Relaxed structures: P4/nmm BiOI(001) on F-43m CdTe(100)

5 cells of BiOI(001) on 4 of CdTe(100), with [2-10] along [01-1]; the film is strained by +3.3% and +3.3% in the plane and −3.1% along its normal. The learned potential PET-MAD placed the film on the substrate, for up to three pairs of terminations. DFT then relaxed up to 6 Å on each side of the interface, with the rest of the substrate held and the rest of the film rigid, and the same atoms of each slab alone.

The strained slab of P4/nmm BiOI(001) alone (20 Bi, 20 I and 20 O atoms), relaxed in r2SCAN+rVV10:
60
Lattice="0 9.2304 0 -9.2304 0 0 0 0 28" pbc="T T F"
I -6.192 0.456 6.574
I -2.504 2.298 6.575
I -8.047 4.143 6.575
I -4.351 5.996 6.572
I -0.658 7.834 6.572
Bi -8.976 1.413 8.373
Bi -5.284 3.261 8.373
Bi -1.591 5.106 8.376
Bi -7.13 6.952 8.375
Bi -3.438 8.797 8.377
O -1.586 0.471 9.532
O -4.356 1.394 9.533
O -7.126 2.318 9.533
O -0.663 3.237 9.535
O -3.433 4.165 9.532
O -6.201 5.085 9.534
O -8.97 6.012 9.536
O -2.509 6.93 9.536
O -5.28 7.855 9.536
O -8.049 8.777 9.534
Bi -6.202 0.48 10.699
Bi -2.51 2.327 10.699
Bi -8.049 4.173 10.699
Bi -4.356 6.019 10.699
Bi -0.664 7.865 10.699
I -8.975 1.397 12.484
I -5.282 3.244 12.484
I -1.59 5.09 12.484
I -7.129 6.936 12.484
I -3.436 8.782 12.484
I -6.2 0.479 15.523
I -2.508 2.325 15.523
I -8.046 4.171 15.523
I -4.354 6.017 15.523
I -0.662 7.863 15.523
Bi -8.976 1.404 17.307
Bi -5.284 3.25 17.307
Bi -1.592 5.096 17.307
Bi -7.13 6.943 17.307
Bi -3.438 8.789 17.307
O -1.587 0.477 18.47
O -4.355 1.399 18.469
O -7.126 2.323 18.47
O -0.663 3.245 18.469
O -3.434 4.169 18.47
O -6.201 5.091 18.469
O -8.972 6.015 18.47
O -2.509 6.937 18.469
O -5.28 7.861 18.47
O -8.047 8.783 18.469
Bi -6.206 0.479 19.629
Bi -2.514 2.325 19.629
Bi -8.052 4.171 19.629
Bi -4.36 6.017 19.629
Bi -0.668 7.864 19.629
I -8.967 1.399 21.428
I -5.274 3.245 21.428
I -1.582 5.091 21.428
I -7.121 6.937 21.428
I -3.428 8.783 21.428

The interface (20 Bi, 28 Cd, 20 I, 20 O and 28 Te atoms), relaxed in r2SCAN+rVV10:
116
Lattice="0 9.2304 0 -9.2304 0 0 0 0 56" pbc="T T F"
Te -0.024 2.299 7.236
Te -4.64 6.915 7.236
Cd -9.229 0.595 9.307
Cd -9.217 4.02 9.297
Cd -4.614 5.21 9.307
Cd -4.602 8.635 9.297
Te -6.919 0.006 10.821
Te -2.306 0.007 10.832
Te -6.921 4.622 10.832
Te -2.304 4.622 10.821
Cd -6.899 2.311 12.476
Cd -2.329 2.32 12.478
Cd -6.945 6.935 12.478
Cd -2.283 6.926 12.476
Te -4.615 2.308 14.098
Te 0 2.308 14.098
Te -4.615 6.923 14.098
Te 0 6.923 14.098
Cd -4.615 0 15.73
Cd 0 0 15.73
Cd -4.615 4.615 15.73
Cd 0 4.615 15.73
Te -6.923 0 17.362
Te -2.308 0 17.362
Te -6.923 4.615 17.362
Te -2.308 4.615 17.362
Cd -6.923 2.308 18.993
Cd -2.308 2.308 18.993
Cd -6.923 6.923 18.993
Cd -2.308 6.923 18.993
Te -4.615 2.308 20.625
Te 0 2.308 20.625
Te -4.615 6.923 20.625
Te 0 6.923 20.625
Cd -4.615 0 22.257
Cd 0 0 22.257
Cd -4.615 4.615 22.257
Cd 0 4.615 22.257
Te -6.923 0 23.889
Te -2.308 0 23.889
Te -6.923 4.615 23.889
Te -2.308 4.615 23.889
Cd -6.927 2.325 25.495
Cd -2.274 2.291 25.494
Cd -6.938 6.9 25.528
Cd -2.295 6.943 25.525
Te -9.216 2.25 27.129
Te -4.6 2.387 27.07
Te -0.003 6.867 27.22
Te -4.614 6.974 27.175
Cd -5.148 0.119 28.631
Cd -0.622 4.513 28.698
Cd -4.05 4.666 28.684
Cd -8.582 9.186 28.699
Te -6.836 0.343 30.688
Te -2.366 4.218 30.707
I -4.233 0.847 33.908
I -0.517 2.673 33.923
I -6.075 4.547 33.89
I -2.393 6.438 33.971
I -7.978 8.192 33.995
Bi -7.003 1.803 35.728
Bi -3.305 3.633 35.729
Bi -8.838 5.496 35.729
Bi -5.138 7.333 35.729
Bi -1.459 9.171 35.722
O -8.847 0.864 36.89
O -2.391 1.793 36.886
O -5.151 2.711 36.875
O -7.913 3.619 36.885
O -1.468 4.549 36.888
O -4.235 5.472 36.883
O -7.005 6.386 36.891
O -0.544 7.316 36.9
O -3.321 8.248 36.894
O -6.074 9.169 36.887
Bi -4.23 0.865 38.048
Bi -0.538 2.711 38.048
Bi -6.076 4.557 38.048
Bi -2.384 6.403 38.048
Bi -7.922 8.249 38.048
I -7.002 1.782 39.833
I -3.31 3.628 39.833
I -8.848 5.474 39.833
I -5.156 7.32 39.833
I -1.464 9.166 39.833
I -4.228 0.863 42.872
I -0.535 2.709 42.872
I -6.074 4.556 42.872
I -2.382 6.402 42.872
I -7.92 8.248 42.872
Bi -7.004 1.789 44.656
Bi -3.312 3.635 44.656
Bi -8.85 5.481 44.656
Bi -5.158 7.327 44.656
Bi -1.466 9.173 44.656
O -8.846 0.861 45.819
O -2.383 1.783 45.818
O -5.154 2.707 45.819
O -7.921 3.63 45.818
O -1.461 4.554 45.819
O -4.229 5.476 45.818
O -7 6.4 45.819
O -0.537 7.322 45.818
O -3.307 8.246 45.819
O -6.075 9.168 45.818
Bi -4.234 0.864 46.978
Bi -0.541 2.71 46.978
Bi -6.08 4.556 46.978
Bi -2.388 6.402 46.978
Bi -7.926 8.248 46.978
I -6.994 1.783 48.777
I -3.302 3.63 48.777
I -8.841 5.476 48.777
I -5.148 7.322 48.777
I -1.456 9.168 48.777
